Relaxed surfaces of Hf2NiAs (P21/m)

Miller indices refer to the conventional cell with roughly a = 5.3 Å, b = 3.7 Å, c = 7.5 Å, beta = 109.9°. A slab's termination, or an adsorbate's site, needn't be the most stable one. Unless it was free, the lattice is the bulk crystal's, which may come from another functional.

A (10-1) slab (6 As, 12 Hf and 6 Ni atoms), relaxed in r2SCAN:
24
Lattice="3.6499 0 0 0 7.6307 0 0 0 28.1441" pbc="T T F"
As 2.737 2.928 7.488
Ni 2.737 6.767 7.67
Hf 0.912 1.036 8.23
Hf 0.912 4.79 8.168
Hf 2.737 6.743 10.115
Hf 2.737 2.816 10.256
Ni 0.912 0.915 10.822
As 0.912 4.764 10.872
As 2.737 0.961 12.393
Ni 2.737 4.815 12.413
Hf 0.912 2.922 13.011
Hf 0.912 6.619 13.071
Hf 2.737 0.9 15.133
Hf 2.737 4.833 15.073
Ni 0.912 6.637 15.731
As 0.912 2.861 15.751
Ni 2.737 2.906 17.322
As 2.737 6.688 17.272
Hf 0.912 1.005 17.888
Hf 0.912 4.709 18.029
Hf 2.737 2.786 19.914
Hf 2.737 6.663 19.977
Ni 0.912 4.685 20.474
As 0.912 0.893 20.656

A (012) slab (10 As, 20 Hf and 10 Ni atoms), relaxed in r2SCAN:
40
Lattice="5.2532 0 0 -2.4868 10.1912 0 0 0 26.0386" pbc="T T F"
As 2.657 8.634 7.38
Ni 1.243 3.612 7.698
Hf 1.285 6.214 7.801
Hf 0.02 1.063 7.927
As 2.688 1.715 8.045
Hf 4.003 4.251 8.322
Ni -1.21 6.888 8.29
Hf 0.098 9.145 8.287
Ni 1.29 0.957 10.034
Hf 1.261 3.603 10.135
As 2.606 6.042 10.101
Hf 2.734 8.777 10.229
Hf 3.959 1.628 10.75
Hf 0.023 6.665 10.676
Ni 3.994 4.255 10.857
As 0.161 9.395 10.944
As 2.598 3.412 12.606
Hf 1.24 0.987 12.714
Ni -1.258 8.532 12.655
Hf 2.745 6.147 12.802
Hf 0.022 4.044 13.237
Hf 1.526 9.204 13.325
Ni 4.025 1.659 13.383
As 0.168 6.779 13.432
As 2.606 0.797 15.095
Ni -1.228 5.936 15.182
Hf -1.193 8.563 15.289
Hf 2.744 3.526 15.363
Hf 0.033 1.415 15.809
As 0.16 4.149 15.938
Hf 1.506 6.589 15.903
Ni 1.476 9.234 16.005
Ni 3.976 3.303 17.749
Hf -1.237 5.94 17.717
Hf 2.668 1.046 17.752
As 0.079 8.476 17.993
Hf 2.746 9.128 18.112
Hf 1.481 3.977 18.238
Ni 1.523 6.579 18.34
As 0.109 1.557 18.658

A (100) slab (6 As, 12 Hf and 6 Ni atoms), relaxed in r2SCAN:
24
Lattice="3.6499 0 0 0 7.5338 0 0 0 28.5487" pbc="T T F"
As 0.912 4.706 7.416
Hf 0.912 7.424 8.184
Hf 2.737 2.874 8.324
Ni 2.737 5.682 8.623
Ni 0.912 1.79 9.899
Hf 0.912 4.735 10.313
Hf 2.737 7.479 10.695
As 2.737 2.811 11.125
As 0.912 6.437 12.474
Hf 0.912 1.755 12.939
Hf 2.737 4.547 13.241
Ni 2.737 7.475 13.63
Ni 0.912 3.526 14.918
Hf 0.912 6.455 15.308
Hf 2.737 1.713 15.609
As 2.737 4.565 16.075
As 0.912 0.657 17.424
Hf 0.912 3.523 17.854
Hf 2.737 6.267 18.236
Ni 2.737 1.678 18.65
Ni 0.912 5.32 19.925
Hf 0.912 0.594 20.225
Hf 2.737 3.578 20.365
As 2.737 6.296 21.133

A (111) slab (10 As, 20 Hf and 10 Ni atoms), relaxed in r2SCAN:
40
Lattice="6.3967 0 0 0.0404 8.3713 0 0 0 26.1129" pbc="T T F"
As 4.803 7.832 7.404
Ni 1.614 3.664 7.677
Hf 3.562 5.374 7.834
Hf 0.473 1.135 7.909
As 5.673 3.716 8.105
Hf 3.54 1.951 8.285
Hf 0.427 6.231 8.432
Ni 2.57 7.946 8.382
Ni 5.893 2.067 10.012
As 2.725 6.228 10.14
Hf 1.578 3.712 10.15
Hf 4.881 7.969 10.278
Hf 1.574 0.401 10.69
Hf 4.865 4.647 10.781
As 3.694 2.171 10.967
Ni 0.502 6.327 10.974
Ni 3.836 0.432 12.599
As 0.651 4.626 12.635
Hf 5.907 2.136 12.726
Hf 2.811 6.37 12.842
Hf 5.898 7.21 13.271
Hf 2.762 3.073 13.386
As 1.621 0.582 13.478
Ni 4.832 4.777 13.514
As 4.975 3.038 15.146
Ni 1.811 7.253 15.139
Hf 3.804 0.561 15.331
Hf 0.697 4.807 15.423
Hf 3.828 5.611 15.835
Hf 0.693 1.497 15.963
As 5.984 7.352 15.973
Ni 2.776 3.142 16.101
Ni 6.139 5.634 17.731
Hf 1.885 7.349 17.681
Hf 5.128 3.257 17.828
As 2.996 1.493 18.008
Hf 1.799 4.073 18.204
Hf 5.147 8.206 18.279
Ni 0.658 1.545 18.436
As 3.906 5.748 18.709
